Relaxed surfaces of InPb5Cs6Br18 (P-1)

Miller indices refer to the conventional cell with roughly a = 11.6 Å, b = 14.1 Å, c = 16.4 Å, alpha = 71.3°, beta = 87.6°, gamma = 67.5°. A slab's termination, or an adsorbate's site, needn't be the most stable one. Unless it was free, the lattice is the bulk crystal's, which may come from another functional.

A (-111) slab (72 Br, 24 Cs, 4 In and 20 Pb atoms), relaxed in r2SCAN+rVV10 with the first 65 atoms held:
120
Lattice="17.9301 0 0 -7.9186 18.8557 0 0 0 32.2635" pbc="T T F"
Pb 10.072 11.667 12.49
Pb 13.946 2.137 12.551
Br -0.58 16.48 12.686
Br -2.366 12.72 12.836
Cs 7.505 16.563 12.766
Br 7.562 12.936 13.113
Cs 6.636 8.004 13.316
Br 1.608 2.814 13.537
Br 5.539 4.165 13.48
Br -6.965 17.5 13.519
Pb 8.488 3.638 13.663
In 4.528 13.065 13.663
Br 11.436 3.11 13.846
Br 15.368 4.461 13.788
Br -1.908 8.631 13.807
Cs 2.42 18.127 14.01
Br 1.494 13.195 14.213
Br 11.422 13.411 14.489
Cs 1.552 9.568 14.56
Br 9.636 9.651 14.64
Pb 3.029 5.138 14.774
Pb -1.015 14.464 14.836
Br 14.42 0.35 15.089
Cs 4.554 0.75 15.062
Br 4.829 15.754 15.414
Cs -4.342 10.711 15.538
Br -3.606 16.038 15.516
Br 8.049 1.539 15.719
Br 8.588 5.69 15.84
Br 12.518 6.998 15.842
Pb -2.451 6.541 15.944
Pb -6.461 16.01 15.995
Br 0.508 6.088 16.064
Br 4.435 7.383 16.097
Br 4.938 11.356 16.147
Cs -0.627 2.32 16.359
Br 8.376 16.119 16.588
Cs 8.416 12.395 16.79
Br 0.417 16.245 16.771
Br -1.465 12.439 17.049
Pb 9.997 7.993 17.112
In 6.038 17.421 17.112
Br 3.529 3.546 17.175
Cs 11.578 3.591 17.434
Br -6.272 18.596 17.454
Br 3.699 18.722 17.636
Cs 2.691 13.665 17.866
Br 15.056 4.629 18.077
Br -2.372 8.602 18.127
Br 1.555 9.897 18.16
Pb 0.606 18.831 18.23
Pb 4.515 9.444 18.28
Br 7.475 8.988 18.382
Br 11.406 10.295 18.384
Br -5.986 14.447 18.505
Cs 6.406 5.275 18.686
Br -2.249 18.803 18.708
Br 15.165 0.232 18.81
Br 5.574 15.635 19.136
Cs -2.491 15.235 19.162
Pb 3.079 1.521 19.389
Pb -0.965 10.847 19.45
Br 10.358 6.335 19.584
Br 8.572 2.575 19.735
Cs 0.512 6.418 19.664
Br 2.945 11.089 8.527
Br 2.052 7.07 8.663
Br 1.577 17.529 8.985
Pb 4.57 16.593 9.146
Br -2.137 15.383 9.241
Br 7.199 15.567 9.327
Br 1.816 3.035 9.48
Cs 10.41 2.328 9.572
Br 5.519 8.297 9.705
Cs 6.237 11.978 9.708
Cs 4.842 4.817 10.048
Br -3.122 7.442 10.077
In 3.014 8.991 10.077
Pb -1.092 17.819 10.209
Br 13.485 3.771 10.32
Cs 0.584 13.325 10.571
Br 8.827 9.769 10.847
Br 3.843 14.735 11.041
Cs -0.294 5.501 11.072
Br 0.542 9.647 11.073
Br 8.691 5.309 11.229
Br 4.704 18.554 11.188
Pb 1.407 0.994 11.328
Br 16.401 1.109 11.307
Pb -2.524 9.836 11.278
Br 4.277 0.071 11.45
Br 8.079 1.326 11.872
Cs -4.435 15.429 11.983
Br 12.655 10.076 12.13
Cs 11.983 6.528 12.183
Br 4.011 10.526 12.181
Br 2.895 6.937 12.351
Br 0.443 2.947 19.85
Cs 9.668 16.743 20.143
Br 4.749 11.564 20.255
In 15.54 2.741 20.426
Br 8.558 13.137 20.431
Br 0.229 13.134 20.511
Pb 11.504 12.156 20.588
Br 1.066 17.254 20.559
Br 3.865 7.151 20.747
Cs 13.259 8.066 20.657
Br -3.568 11.606 20.788
Br 12.315 3.188 21.077
Cs 4.36 18.269 21.206
Br 4.925 3.264 21.402
Br -5.396 18.482 21.367
Pb 9.796 4.284 21.504
Cs 7.461 9.88 21.892
Pb 6.189 13.993 21.894
Br 7.318 6.24 22.342
Br 10.947 9.993 22.369
Br 7.151 16.517 22.739
Pb 4.691 5.535 22.833
Br 6.882 12.535 24.108
